Relaxed structures from a DFT study of one He atom in hydrogenated amorphous silicon carbonitride (SiCN:H) with 21% H (modelled as Si46N32C26H28)

They can include metastable forms, forms that only their symmetry keeps from distorting, and reference structures, such as a clean host or a free molecule. Many lattices were held, and may come from another functional. Learned potentials proposed many of the starting structures, and made any amorphous part.

A cell of the film with one added He (26 C, 28 H, 1 He, 32 N and 46 Si atoms), relaxed in r2SCAN+rVV10:
133
Lattice="11.2932 -0.0652 0.0186 -0.0687 11.1147 0.2766 0.0202 0.2723 11.0325" pbc="T T T"
N 8.824 1.569 0.203
C 5.489 1.437 0.428
N 8.256 5.833 0.434
Si 1.472 2.763 0.489
N 2.674 10.989 0.538
Si 6.936 9.15 0.626
C 5.25 9.831 0.726
Si 9.902 2.863 0.801
C 4.563 4.49 0.834
Si 2.939 5.461 0.906
N 11.082 10.871 0.896
H 10.845 7.318 0.991
N 11.212 6.394 1.207
Si 4.331 8.242 1.16
H 9.194 8.955 1.287
C 8.532 9.838 1.321
C 6.006 7.346 1.403
N 0.106 2.331 1.504
Si 4.578 2.736 1.503
C 2.823 2.254 1.586
Si 5.732 0.117 1.77
Si 2.798 0.457 1.93
Si 5.645 5.392 1.929
H 10.595 4.282 2.131
Si 8.377 5.363 2.116
Si 0.021 0.683 2.164
C 9.588 3.931 2.287
N 6.996 4.389 2.32
H 2.494 2.75 2.509
N 7.057 0.352 2.688
N 3.528 8.334 2.716
C 2.264 5.758 2.822
Si 0.402 6.24 2.815
N 1.442 0.119 2.933
Si 8.441 10.711 3.031
N 8.05 6.847 3.087
C 4.206 11.123 3.136
C 5.069 2.754 3.336
Si 6.329 7.349 3.28
C 9.933 0.741 3.358
H 11.218 4.92 3.378
C 5.039 5.997 3.501
Si 6.849 3.255 3.639
Si 9.79 2.629 3.662
Si 3.478 6.886 3.669
H 1.786 3.204 3.942
Si 4.125 9.473 3.858
C 10.755 7.311 4.06
H 11.209 8.311 4.138
N 5.792 8.812 4.124
Si 4.611 1.169 4.276
N 8.214 2.561 4.31
Si 2.2 4.567 4.31
Si 4.841 4.354 4.352
Si 8.89 7.621 4.378
C 8.586 9.56 4.613
Si 1.788 11.043 4.916
N 6.352 4.19 4.973
N 2.857 9.657 5.085
Si 6.768 9.796 5.212
C 3.013 1.241 5.301
C 5.915 0.305 5.36
H 2.6 2.236 5.43
N 10.515 3.033 5.357
N 1.08 5.205 5.357
Si 9.711 10.984 5.355
N 3.569 4.47 5.453
N 3.454 7.151 5.462
H 6.722 1.014 5.562
Si 0.057 6.579 5.596
N 7.945 6.793 5.667
Si 8.86 2.648 5.908
H 0.278 0.969 6.004
Si 7.069 5.256 5.985
C 0.21 11.02 5.971
H 3.255 0.888 6.317
Si 2.607 8.435 6.278
N 8.923 0.893 6.398
Si 0.261 4.116 6.4
H 7.692 7.477 6.388
N 8.184 4.086 6.582
Si 3.901 5.85 6.56
C 0.879 7.886 6.577
H 6.756 9.154 6.562
H 5.38 11.222 6.617
H 0.122 8.646 6.782
H 0.379 10.483 6.912
N 5.691 5.753 7.021
C 10.685 5.541 7.104
Si 9.241 4.692 7.735
He 9.331 8.548 7.798
N 1.175 3.615 7.947
Si 0.813 6.57 7.872
H 6.857 7.829 8.023
Si 8.877 1.084 8.133
C 2.687 6.03 8.087
C 3.174 8.853 8.082
H 4.275 8.891 8.179
C 9.674 2.793 8.327
Si 6.617 6.417 8.324
H 2.832 9.876 8.299
H 4.548 3.379 8.357
H 6.488 0.988 8.534
N 8.212 5.69 8.69
N 7.345 1.227 9.03
Si 2.509 4.433 8.969
H 4.322 0.395 9.15
H 9.043 2.92 9.209
Si 11.29 3.046 9.155
N 4.176 3.811 9.207
H 10.445 10.611 9.195
Si 2.573 7.533 9.349
N 9.598 11.084 9.507
C 0.672 7.204 9.566
H 8.133 8.825 9.623
H 1.058 10.646 9.608
H -0.002 8.065 9.67
N 5.902 6.209 9.854
N 1.065 2.089 10.095
Si 5.416 4.557 10.227
Si 8.44 4.929 10.223
N 7.034 3.808 10.322
N 7.395 8.559 10.261
C 10.3 4.346 10.406
Si 1.212 0.411 10.521
H 4.349 7 10.549
Si 4.413 0.354 10.634
Si 7.17 2.103 10.557
C 1.79 4.749 10.819
Si 0.245 5.811 10.763
Si 6.962 7.073 10.944
Si 9.558 0.218 10.978
C 3.418 7.381 11.02

A cell of the film with one added He (26 C, 28 H, 1 He, 32 N and 46 Si atoms), relaxed in r2SCAN+rVV10:
133
Lattice="11.2932 -0.0652 0.0186 -0.0687 11.1147 0.2766 0.0202 0.2723 11.0325" pbc="T T T"
N 8.828 1.57 0.205
C 5.49 1.44 0.429
N 8.259 5.836 0.434
Si 1.473 2.766 0.492
N 2.677 10.992 0.537
Si 6.939 9.154 0.621
C 5.252 9.833 0.721
Si 9.904 2.865 0.803
C 4.562 4.493 0.836
Si 2.939 5.465 0.907
N 11.085 10.874 0.896
H 10.838 7.319 0.995
N 11.209 6.395 1.209
Si 4.332 8.246 1.157
H 9.197 8.955 1.285
C 8.535 9.839 1.319
C 6.008 7.349 1.4
N 0.107 2.334 1.507
Si 4.58 2.74 1.505
C 2.825 2.258 1.588
Si 5.734 0.118 1.767
Si 2.8 0.46 1.93
Si 5.645 5.396 1.926
H 10.595 4.283 2.134
Si 8.377 5.365 2.116
Si 0.023 0.685 2.165
C 9.587 3.932 2.289
N 6.996 4.39 2.311
H 2.496 2.752 2.512
N 7.061 0.355 2.682
N 3.527 8.338 2.714
C 2.263 5.76 2.822
Si 0.402 6.24 2.816
N 1.444 0.122 2.933
Si 8.443 10.713 3.031
N 8.048 6.845 3.092
C 4.209 11.124 3.134
C 5.073 2.757 3.339
Si 6.328 7.351 3.276
C 9.934 0.742 3.358
H 11.218 4.921 3.381
C 5.036 6.003 3.496
Si 6.852 3.262 3.635
Si 9.789 2.63 3.663
Si 3.476 6.89 3.666
H 1.791 3.205 3.946
Si 4.125 9.474 3.857
C 10.757 7.312 4.06
H 11.213 8.31 4.139
N 5.792 8.81 4.121
Si 4.617 1.166 4.273
N 8.212 2.561 4.31
Si 4.845 4.362 4.35
Si 2.203 4.569 4.313
Si 8.893 7.622 4.379
C 8.587 9.559 4.612
Si 1.79 11.046 4.915
N 6.364 4.214 4.956
N 2.856 9.659 5.083
Si 6.77 9.786 5.212
C 5.924 0.295 5.348
C 3.02 1.24 5.302
H 2.612 2.237 5.436
N 10.513 3.035 5.358
N 1.082 5.205 5.36
Si 9.712 10.984 5.356
H 6.738 0.999 5.538
N 3.575 4.473 5.453
N 3.449 7.154 5.462
Si 0.054 6.577 5.597
N 7.965 6.796 5.676
Si 8.858 2.648 5.908
H 0.279 0.972 6.005
Si 7.077 5.264 5.985
C 0.213 11.024 5.97
H 3.262 0.88 6.316
Si 2.601 8.439 6.278
N 8.923 0.894 6.399
Si 0.262 4.116 6.402
H 7.754 7.467 6.421
N 8.178 4.082 6.588
Si 3.902 5.854 6.56
C 0.87 7.888 6.579
H 6.757 9.147 6.563
H 5.397 11.221 6.611
H 0.104 8.639 6.792
H 0.383 10.485 6.91
He 5.487 2.459 7.026
N 5.693 5.757 7.02
C 10.683 5.538 7.105
Si 9.24 4.687 7.738
N 1.175 3.618 7.95
Si 0.81 6.57 7.873
H 6.867 7.829 8.021
Si 8.881 1.081 8.136
C 2.686 6.033 8.087
C 3.17 8.856 8.081
H 4.272 8.891 8.175
C 9.675 2.791 8.331
Si 6.619 6.418 8.325
H 2.831 9.881 8.298
H 4.539 3.401 8.365
H 6.497 0.958 8.553
N 8.213 5.69 8.691
N 7.352 1.216 9.041
Si 2.506 4.44 8.974
H 4.324 0.403 9.148
H 9.045 2.917 9.215
Si 11.291 3.048 9.158
N 4.17 3.821 9.218
H 10.461 10.62 9.197
Si 2.57 7.537 9.348
N 9.606 11.079 9.505
C 0.669 7.206 9.566
H 8.137 8.824 9.615
H 1.062 10.651 9.608
H -0.007 8.065 9.666
N 5.904 6.212 9.855
N 1.066 2.093 10.098
Si 5.415 4.561 10.23
Si 8.44 4.93 10.224
N 7.034 3.808 10.321
N 7.4 8.561 10.257
C 10.3 4.348 10.408
Si 1.215 0.415 10.522
H 4.348 7.002 10.547
Si 4.414 0.359 10.633
Si 7.173 2.103 10.561
C 1.787 4.754 10.823
Si 0.243 5.814 10.765
Si 6.966 7.076 10.943
Si 9.562 0.218 10.978
C 3.418 7.384 11.019

A cell of the film with one added He (26 C, 28 H, 1 He, 32 N and 46 Si atoms), relaxed in r2SCAN+rVV10:
133
Lattice="11.2932 -0.0652 0.0186 -0.0687 11.1147 0.2766 0.0202 0.2723 11.0325" pbc="T T T"
N 8.823 1.571 0.199
C 5.491 1.44 0.428
N 8.259 5.833 0.434
Si 1.474 2.768 0.49
N 2.676 10.997 0.536
Si 6.941 9.153 0.622
C 5.254 9.834 0.723
Si 9.901 2.864 0.8
C 4.563 4.493 0.833
Si 2.94 5.464 0.905
N 11.079 10.89 0.89
H 10.726 7.236 1.016
N 11.183 6.35 1.216
Si 4.338 8.245 1.16
H 9.201 8.959 1.282
C 8.536 9.84 1.319
C 6.01 7.347 1.402
He 1.213 8.734 1.417
N 0.108 2.339 1.505
Si 4.58 2.74 1.503
C 2.825 2.259 1.587
Si 5.735 0.119 1.769
Si 2.8 0.462 1.929
Si 5.645 5.395 1.928
H 10.588 4.278 2.134
Si 8.376 5.361 2.116
Si 0.022 0.69 2.162
C 9.582 3.926 2.288
N 6.993 4.389 2.317
H 2.496 2.755 2.511
N 7.06 0.352 2.687
N 3.542 8.336 2.719
C 2.262 5.761 2.819
Si 0.395 6.215 2.817
N 1.443 0.122 2.929
Si 8.445 10.712 3.03
N 8.049 6.844 3.09
C 4.209 11.125 3.136
C 5.071 2.757 3.337
Si 6.329 7.351 3.28
C 9.934 0.743 3.357
H 11.231 4.892 3.394
C 5.037 6 3.5
Si 6.85 3.258 3.64
Si 9.786 2.628 3.662
Si 3.477 6.889 3.668
H 1.787 3.207 3.945
Si 4.13 9.475 3.861
C 10.755 7.297 4.055
H 11.214 8.296 4.119
N 5.796 8.814 4.129
Si 4.614 1.17 4.276
N 8.212 2.56 4.314
Si 2.202 4.57 4.312
Si 4.843 4.358 4.352
Si 8.892 7.619 4.379
C 8.591 9.559 4.612
Si 1.789 11.046 4.912
N 6.356 4.199 4.969
N 2.856 9.659 5.083
Si 6.775 9.796 5.216
C 3.015 1.243 5.3
C 5.918 0.305 5.359
H 2.604 2.239 5.43
N 10.514 3.036 5.356
N 1.086 5.209 5.364
Si 9.714 10.984 5.354
N 3.572 4.473 5.454
N 3.448 7.154 5.463
H 6.724 1.015 5.563
Si 0.055 6.579 5.599
N 7.956 6.795 5.672
Si 8.861 2.649 5.911
H 0.28 0.972 6.002
Si 7.072 5.26 5.987
C 0.214 11.024 5.968
H 3.256 0.888 6.315
Si 2.6 8.44 6.279
N 8.924 0.891 6.395
Si 0.262 4.117 6.4
H 7.734 7.47 6.41
N 8.181 4.086 6.585
Si 3.9 5.855 6.561
C 0.869 7.89 6.58
H 6.766 9.16 6.568
H 5.382 11.222 6.616
H 0.103 8.641 6.794
H 0.384 10.486 6.908
N 5.691 5.76 7.021
C 10.684 5.539 7.105
Si 9.241 4.69 7.736
N 1.175 3.616 7.946
Si 0.81 6.572 7.875
H 6.867 7.832 8.021
Si 8.877 1.081 8.13
C 2.685 6.033 8.088
C 3.168 8.856 8.083
H 4.269 8.893 8.178
C 9.675 2.789 8.322
Si 6.619 6.421 8.324
H 2.827 9.88 8.3
H 4.547 3.382 8.356
H 6.488 0.987 8.533
N 8.213 5.692 8.69
N 7.345 1.227 9.028
Si 2.508 4.435 8.968
H 4.324 0.399 9.149
H 9.042 2.917 9.202
Si 11.289 3.047 9.152
N 4.176 3.814 9.206
H 10.447 10.612 9.193
Si 2.57 7.535 9.351
N 9.597 11.08 9.503
C 0.668 7.203 9.572
H 8.133 8.823 9.612
H 1.06 10.652 9.609
H -0.007 8.062 9.677
N 5.903 6.213 9.854
N 1.069 2.097 10.093
Si 5.416 4.56 10.225
Si 8.44 4.928 10.222
N 7.033 3.809 10.319
N 7.401 8.559 10.26
C 10.298 4.341 10.4
Si 1.214 0.421 10.519
H 4.349 7.004 10.548
Si 4.415 0.358 10.633
Si 7.17 2.105 10.555
C 1.79 4.752 10.819
Si 0.241 5.802 10.762
Si 6.966 7.074 10.944
Si 9.559 0.222 10.975
C 3.42 7.385 11.021

A cell of the film with one added He (26 C, 28 H, 1 He, 32 N and 46 Si atoms), relaxed in r2SCAN+rVV10:
133
Lattice="11.2932 -0.0652 0.0186 -0.0687 11.1147 0.2766 0.0202 0.2723 11.0325" pbc="T T T"
N 8.824 1.568 0.205
C 5.49 1.441 0.431
N 8.26 5.828 0.439
Si 1.473 2.763 0.49
N 2.673 10.989 0.542
Si 6.94 9.148 0.626
C 5.252 9.832 0.716
Si 9.903 2.863 0.803
C 4.562 4.492 0.835
Si 2.939 5.462 0.905
N 11.082 10.872 0.897
H 10.837 7.313 0.992
N 11.213 6.391 1.206
Si 4.331 8.244 1.156
H 9.196 8.956 1.29
C 8.534 9.839 1.324
C 6.006 7.347 1.402
N 0.107 2.331 1.505
Si 4.579 2.738 1.506
C 2.824 2.256 1.588
Si 5.733 0.117 1.768
Si 2.797 0.459 1.932
Si 5.644 5.393 1.93
H 10.594 4.281 2.134
Si 8.376 5.361 2.12
Si 0.021 0.684 2.166
C 9.587 3.929 2.29
N 6.994 4.388 2.321
H 2.494 2.753 2.51
N 7.058 0.351 2.687
N 3.526 8.335 2.713
C 2.264 5.757 2.821
Si 0.402 6.237 2.814
N 1.442 0.122 2.935
Si 8.443 10.713 3.032
N 8.047 6.846 3.09
C 4.207 11.123 3.135
C 5.069 2.756 3.339
Si 6.327 7.35 3.278
C 9.933 0.742 3.36
H 11.221 4.917 3.377
C 5.037 6 3.501
Si 6.848 3.257 3.641
Si 9.789 2.628 3.664
Si 3.476 6.888 3.667
H 1.791 3.204 3.945
Si 4.122 9.473 3.856
C 10.755 7.307 4.057
H 11.211 8.306 4.137
N 5.79 8.813 4.117
Si 4.613 1.167 4.275
N 8.212 2.561 4.312
Si 2.202 4.568 4.312
Si 4.842 4.358 4.354
Si 8.891 7.62 4.378
C 8.587 9.559 4.611
Si 1.787 11.045 4.917
N 6.355 4.197 4.972
N 2.852 9.657 5.083
Si 6.768 9.792 5.207
C 3.016 1.24 5.303
C 5.916 0.301 5.357
H 2.606 2.237 5.435
N 10.513 3.031 5.357
N 1.08 5.204 5.358
Si 9.71 10.984 5.358
N 3.571 4.473 5.455
N 3.446 7.153 5.461
H 6.724 1.009 5.561
Si 0.05 6.574 5.595
N 7.959 6.791 5.671
Si 8.859 2.648 5.909
H 0.278 0.968 6.011
Si 7.073 5.259 5.988
C 0.21 11.021 5.973
H 3.258 0.884 6.317
Si 2.593 8.436 6.276
N 8.921 0.894 6.4
Si 0.262 4.113 6.401
H 7.734 7.468 6.409
H 6.757 9.132 6.543
N 8.18 4.082 6.588
Si 3.901 5.855 6.561
C 0.864 7.884 6.576
H 5.376 11.222 6.611
H 0.098 8.634 6.792
H 0.38 10.479 6.91
N 5.693 5.761 7.022
C 10.683 5.534 7.104
Si 9.242 4.686 7.739
N 1.179 3.614 7.947
Si 0.809 6.566 7.87
H 6.877 7.829 8.024
Si 8.877 1.088 8.135
C 2.685 6.031 8.086
C 3.163 8.846 8.078
H 4.262 8.85 8.162
C 9.681 2.793 8.328
Si 6.622 6.419 8.327
H 2.85 9.878 8.299
H 4.552 3.392 8.352
H 6.486 1.082 8.511
He 5.991 10.051 8.528
N 8.215 5.688 8.693
N 7.346 1.244 9.03
Si 2.511 4.434 8.968
Si 0.001 3.111 9.137
H 4.301 0.421 9.154
H 9.05 2.917 9.211
N 4.179 3.815 9.206
H 10.436 10.608 9.194
Si 2.565 7.533 9.348
N 9.592 11.083 9.509
C 0.666 7.201 9.564
H 8.149 8.814 9.625
H 1.058 10.646 9.61
H -0.01 8.059 9.666
N 5.905 6.213 9.856
N 1.067 2.089 10.096
Si 5.417 4.561 10.228
Si 8.442 4.928 10.226
N 7.034 3.812 10.327
N 7.42 8.55 10.274
C 10.301 4.344 10.409
Si 1.213 0.411 10.523
H 4.347 7.002 10.544
Si 4.41 0.361 10.635
Si 7.172 2.108 10.562
C 1.791 4.749 10.818
Si 0.245 5.809 10.763
Si 6.969 7.07 10.949
Si 9.558 0.218 10.981
C 3.416 7.382 11.018

A cell of the film with one added He (26 C, 28 H, 1 He, 32 N and 46 Si atoms), relaxed in r2SCAN+rVV10:
133
Lattice="11.2932 -0.0652 0.0186 -0.0687 11.1147 0.2766 0.0202 0.2723 11.0325" pbc="T T T"
N 8.816 1.553 0.203
C 5.481 1.421 0.423
N 8.251 5.819 0.433
Si 1.462 2.745 0.491
N 2.666 10.973 0.535
Si 6.93 9.134 0.62
C 5.244 9.813 0.72
Si 9.894 2.848 0.804
C 4.556 4.475 0.831
Si 2.932 5.444 0.905
N 11.068 10.856 0.908
H 10.838 7.301 0.992
N 11.205 6.377 1.208
Si 4.324 8.226 1.157
H 9.187 8.938 1.286
C 8.523 9.821 1.321
C 5.999 7.33 1.4
N 0.098 2.318 1.51
Si 4.573 2.722 1.498
C 2.817 2.239 1.585
Si 5.728 0.099 1.762
Si 2.792 0.442 1.927
Si 5.638 5.378 1.925
H 10.588 4.267 2.131
Si 8.371 5.351 2.115
Si 0.012 0.669 2.17
C 9.58 3.918 2.289
N 6.99 4.376 2.316
H 2.489 2.735 2.509
N 7.052 0.339 2.681
N 3.52 8.318 2.714
C 2.257 5.739 2.822
Si 0.396 6.223 2.815
N 1.437 0.104 2.93
Si 8.434 10.696 3.032
N 8.042 6.832 3.089
C 4.203 11.104 3.127
C 5.068 2.742 3.329
Si 6.321 7.334 3.277
C 9.924 0.727 3.361
H 11.211 4.904 3.381
C 5.031 5.983 3.498
Si 6.845 3.244 3.635
Si 9.784 2.615 3.663
Si 3.47 6.87 3.667
H 1.783 3.184 3.949
Si 4.119 9.457 3.854
C 10.75 7.295 4.059
H 11.205 8.295 4.137
N 5.785 8.796 4.122
Si 4.615 1.153 4.259
N 8.207 2.547 4.31
Si 4.835 4.34 4.349
Si 2.194 4.549 4.312
Si 8.885 7.606 4.378
C 8.58 9.544 4.614
Si 1.786 11.031 4.91
N 6.348 4.181 4.967
N 2.85 9.641 5.081
Si 6.762 9.777 5.213
C 5.918 0.293 5.347
C 3.026 1.221 5.284
N 10.508 3.018 5.358
N 1.075 5.189 5.36
Si 9.706 10.968 5.356
H 6.73 1 5.535
H 2.625 2.214 5.462
N 3.565 4.455 5.453
N 3.442 7.135 5.461
Si 0.047 6.562 5.596
N 7.949 6.777 5.67
Si 8.853 2.633 5.908
H 0.272 0.957 5.999
Si 7.065 5.242 5.985
C 0.208 11.008 5.967
H 3.308 0.83 6.27
Si 2.595 8.422 6.277
N 8.919 0.878 6.399
Si 0.254 4.101 6.402
H 7.728 7.451 6.411
N 8.173 4.068 6.585
Si 3.894 5.836 6.559
C 0.865 7.872 6.579
H 6.743 9.139 6.564
H 5.389 11.224 6.61
H 0.099 8.623 6.793
H 0.378 10.471 6.907
N 5.685 5.741 7.019
C 10.676 5.524 7.104
Si 9.233 4.673 7.736
He 2.106 0.983 7.897
Si 0.804 6.553 7.872
N 1.164 3.606 7.954
H 6.861 7.814 8.019
Si 8.871 1.068 8.134
C 2.679 6.015 8.086
C 3.164 8.837 8.081
H 4.265 8.874 8.177
C 9.667 2.777 8.329
Si 6.612 6.403 8.323
H 2.822 9.859 8.3
H 4.541 3.373 8.35
H 6.482 0.973 8.533
N 8.206 5.674 8.69
N 7.338 1.211 9.029
Si 2.5 4.421 8.97
H 4.323 0.374 9.148
H 9.031 2.905 9.208
Si 11.279 3.032 9.161
N 4.168 3.796 9.204
H 10.438 10.594 9.199
Si 2.564 7.517 9.347
N 9.591 11.067 9.509
C 0.663 7.187 9.565
H 8.129 8.805 9.615
H 1.024 10.597 9.646
H -0.012 8.046 9.667
N 5.896 6.195 9.852
N 1.047 2.068 10.102
Si 5.409 4.543 10.224
Si 8.433 4.913 10.224
N 7.026 3.793 10.321
N 7.392 8.542 10.257
C 10.291 4.33 10.409
Si 1.195 0.388 10.534
H 4.341 6.984 10.547
Si 4.405 0.337 10.631
Si 7.162 2.088 10.556
C 1.781 4.732 10.819
Si 0.237 5.795 10.764
Si 6.957 7.058 10.942
C 3.41 7.364 11.019
Si 9.48 11.317 11.258

A cell of the film with one added He (26 C, 28 H, 1 He, 32 N and 46 Si atoms), relaxed in r2SCAN+rVV10:
133
Lattice="11.2786 -0.0256 -0.1867 -0.0251 11.1966 0.0234 -0.1869 0.023 10.8884" pbc="T T T"
N 6.581 1.047 0.197
Si 1.897 2.658 0.219
H 0.135 6.12 0.208
Si 4.713 0.86 0.315
Si 3.647 5.734 0.265
Si 7.069 5.441 0.478
H 2.42 7.999 0.512
C 0.845 1.125 0.614
Si 0.449 4.714 0.581
C 3.457 7.677 0.698
H 1.537 0.31 0.896
Si 9.098 2.97 0.912
N 7.673 3.905 1.002
H 5.184 4.143 1.048
C 2.3 4.427 1.014
Si 6.959 8.327 1.028
N 7.68 9.935 1.004
C 5.258 5.25 1.117
N 10.444 4.018 1.391
N 7.795 6.828 1.406
H 10.536 10.364 1.371
Si 10.734 0.625 1.601
H 4.542 0.965 1.771
H 7.131 3.631 1.82
Si 7.508 0.214 1.857
C 8.963 1.38 1.947
He 0.651 8.112 2.111
N 5.768 8.515 2.248
H 2.569 1.286 2.353
Si 4.062 8.215 2.405
Si 2.635 3.93 2.783
Si 10.501 4.505 3.048
Si 5.19 5.473 2.989
C 2.726 2.075 3.081
Si 8.134 6.41 3.093
H 9.452 8.989 3.284
N 9.868 6.095 3.382
N 3.388 9.576 3.382
C -0.04 1.036 3.497
N 6.95 5.127 3.473
N 4.172 6.883 3.467
H 3.657 1.881 3.608
Si 9.574 1.78 3.697
C 1.002 4.165 3.74
N 4.081 4.346 3.683
C 6.739 10.8 3.666
Si 6.561 8.854 3.765
N 9.328 3.5 3.885
Si 1.176 2.27 4.058
C 10.042 8.998 4.213
Si 4.751 10.428 4.295
H 7.076 2.734 4.464
C 7.619 7.52 4.474
Si 10.76 10.737 4.519
Si 7.779 4.019 4.582
Si 10.596 7.203 4.561
Si 2.541 9.622 5.019
H 5.521 2.951 5.119
Si 4.313 7.412 5.113
C 5.386 8.913 5.12
C 9.408 0.709 5.206
N 0.906 6.847 5.165
Si 1.189 5.143 5.282
Si 7.692 0.029 5.355
H 5.908 1.218 5.356
H 10.546 3.76 5.429
Si 4.201 4.636 5.412
C 3.63 11.159 5.534
Si 8.806 8.417 5.577
N 5.173 6.019 5.696
C 0.958 10.408 5.677
N 1.336 2.117 5.763
H 4.097 2.433 5.898
C 4.942 3.131 6.031
Si 6.826 6.394 5.96
Si 2.043 0.625 6.103
N 6.592 1.096 6.101
C 11.107 4.415 6.113
N 2.711 5.01 6.117
C 2.96 8.15 6.123
N 9.782 7.058 6.174
C 7.861 4.879 6.32
C 7.91 9.753 6.519
Si 6.234 9.024 6.703
Si 9.682 5.373 6.802
Si 1.432 7.435 6.796
H 3.562 8.573 6.94
Si 9.777 1.012 7.029
Si 0.707 3.026 7.08
Si 5.903 2.177 7.273
N 6.686 7.469 7.33
Si 3.987 10.999 7.333
H 8.448 1.267 7.553
Si 0.622 10.239 7.555
N 5.091 9.767 7.699
N 10.757 2.189 7.776
N 0.655 8.576 7.832
N 10.26 10.712 7.806
C 2.178 0.169 7.936
Si 2.629 4.977 7.892
N 1.39 6.154 7.969
C 4.643 1.28 8.181
C 2.145 3.257 8.191
Si 8.676 10.024 8.206
Si 7.733 4.392 8.254
H -0.161 8.204 8.318
N 9.459 4.587 8.418
N 6.99 2.796 8.487
H 5.374 9.83 8.663
Si 2.97 1.706 8.752
H 4.352 6.371 8.928
H 1.141 6.519 8.884
H 5.142 0.785 9.012
Si 7.212 7.48 8.981
N 8.716 8.443 8.966
Si 10.209 3.168 9.101
H 1.604 3.554 9.099
H 3.458 8.605 9.127
H 5.99 5.687 9.241
N 7.629 11.081 9.232
H 4.546 4.642 9.322
C 3.817 5.466 9.256
C 7.063 5.677 9.481
Si 7.54 1.592 9.692
H 9.171 8.467 9.883
N 9.042 2.391 10.162
N 0.329 3.564 10.227
C 6.133 8.414 10.18
Si 4.284 8.752 10.344
H 0.359 0.897 10.466
N 3.185 1.856 10.498
Si 6.532 10.368 10.461
N 4.697 10.453 10.664

A cell of the film with one added He (26 C, 28 H, 1 He, 32 N and 46 Si atoms), relaxed in r2SCAN+rVV10:
133
Lattice="11.2786 -0.0256 -0.1867 -0.0251 11.1966 0.0234 -0.1869 0.023 10.8884" pbc="T T T"
N 6.581 1.044 0.197
Si 1.896 2.655 0.222
H 0.141 6.122 0.221
Si 4.713 0.858 0.317
Si 3.646 5.731 0.269
Si 7.068 5.438 0.479
H 2.413 7.993 0.53
C 0.843 1.121 0.617
Si 0.45 4.712 0.584
C 3.453 7.674 0.705
H 1.537 0.308 0.901
Si 9.098 2.968 0.913
N 7.672 3.903 1.002
H 5.184 4.14 1.049
C 2.3 4.423 1.016
Si 6.959 8.324 1.028
N 7.681 9.932 1.003
C 5.258 5.247 1.118
N 10.444 4.015 1.392
N 7.795 6.825 1.405
H 10.533 10.362 1.399
Si 10.733 0.625 1.608
H 4.543 0.966 1.773
H 7.13 3.627 1.819
Si 7.509 0.211 1.858
C 8.962 1.379 1.95
N 5.769 8.514 2.249
H 2.569 1.282 2.357
Si 4.064 8.213 2.408
Si 2.637 3.926 2.785
Si 10.501 4.503 3.049
Si 5.19 5.471 2.99
C 2.726 2.072 3.084
Si 8.135 6.408 3.092
H 9.453 8.99 3.283
N 9.869 6.094 3.379
N 3.389 9.575 3.382
C -0.04 1.039 3.501
N 6.95 5.126 3.474
N 4.174 6.881 3.469
H 3.658 1.878 3.61
Si 9.573 1.781 3.7
C 1.003 4.162 3.741
N 4.082 4.344 3.685
C 6.74 10.798 3.667
Si 6.563 8.852 3.766
N 9.328 3.5 3.888
Si 1.177 2.27 4.061
C 10.046 8.997 4.209
Si 4.753 10.426 4.297
H 7.076 2.733 4.466
C 7.621 7.519 4.474
Si 10.761 10.738 4.519
Si 7.778 4.018 4.583
Si 10.599 7.202 4.557
Si 2.543 9.621 5.019
H 5.518 2.944 5.12
Si 4.315 7.41 5.114
C 5.388 8.911 5.121
C 9.408 0.708 5.208
N 0.908 6.843 5.162
Si 1.19 5.139 5.283
Si 7.693 0.027 5.357
H 5.908 1.214 5.359
H 10.547 3.757 5.431
Si 4.202 4.633 5.413
C 3.632 11.157 5.536
Si 8.809 8.414 5.577
N 5.174 6.017 5.697
C 0.96 10.408 5.675
N 1.339 2.116 5.766
H 4.094 2.432 5.903
C 4.942 3.128 6.032
Si 6.827 6.392 5.961
Si 2.045 0.624 6.104
N 6.593 1.092 6.103
C 11.108 4.412 6.114
N 2.712 5.008 6.118
C 2.961 8.148 6.121
N 9.784 7.055 6.171
C 7.862 4.877 6.321
C 7.912 9.75 6.518
Si 6.235 9.021 6.704
Si 9.683 5.371 6.802
Si 1.434 7.431 6.791
H 3.561 8.57 6.94
Si 9.778 1.01 7.032
Si 0.708 3.024 7.083
Si 5.903 2.174 7.275
N 6.685 7.467 7.331
Si 3.988 10.995 7.335
H 8.449 1.265 7.555
Si 0.622 10.237 7.551
N 5.091 9.763 7.7
N 10.758 2.186 7.778
N 0.652 8.573 7.819
N 10.261 10.71 7.808
C 2.178 0.165 7.937
Si 2.629 4.975 7.894
N 1.392 6.153 7.968
C 4.643 1.277 8.183
C 2.146 3.255 8.194
Si 8.677 10.02 8.207
Si 7.733 4.389 8.255
H -0.157 8.199 8.315
N 9.459 4.585 8.419
N 6.99 2.793 8.488
H 5.373 9.821 8.665
Si 2.97 1.703 8.754
H 4.351 6.37 8.932
H 1.143 6.521 8.882
H 5.143 0.782 9.014
Si 7.209 7.477 8.982
N 8.714 8.439 8.968
Si 10.209 3.166 9.102
H 1.605 3.553 9.102
H 3.451 8.608 9.133
H 5.989 5.683 9.241
N 7.628 11.078 9.232
H 4.545 4.641 9.325
C 3.816 5.465 9.259
C 7.061 5.674 9.482
Si 7.54 1.589 9.693
H 9.165 8.463 9.887
N 9.042 2.389 10.164
N 0.328 3.563 10.229
C 6.129 8.411 10.181
Si 4.279 8.751 10.348
H 0.358 0.892 10.469
N 3.183 1.852 10.5
Si 6.531 10.366 10.462
He 0.239 9.197 10.669
N 4.696 10.45 10.668
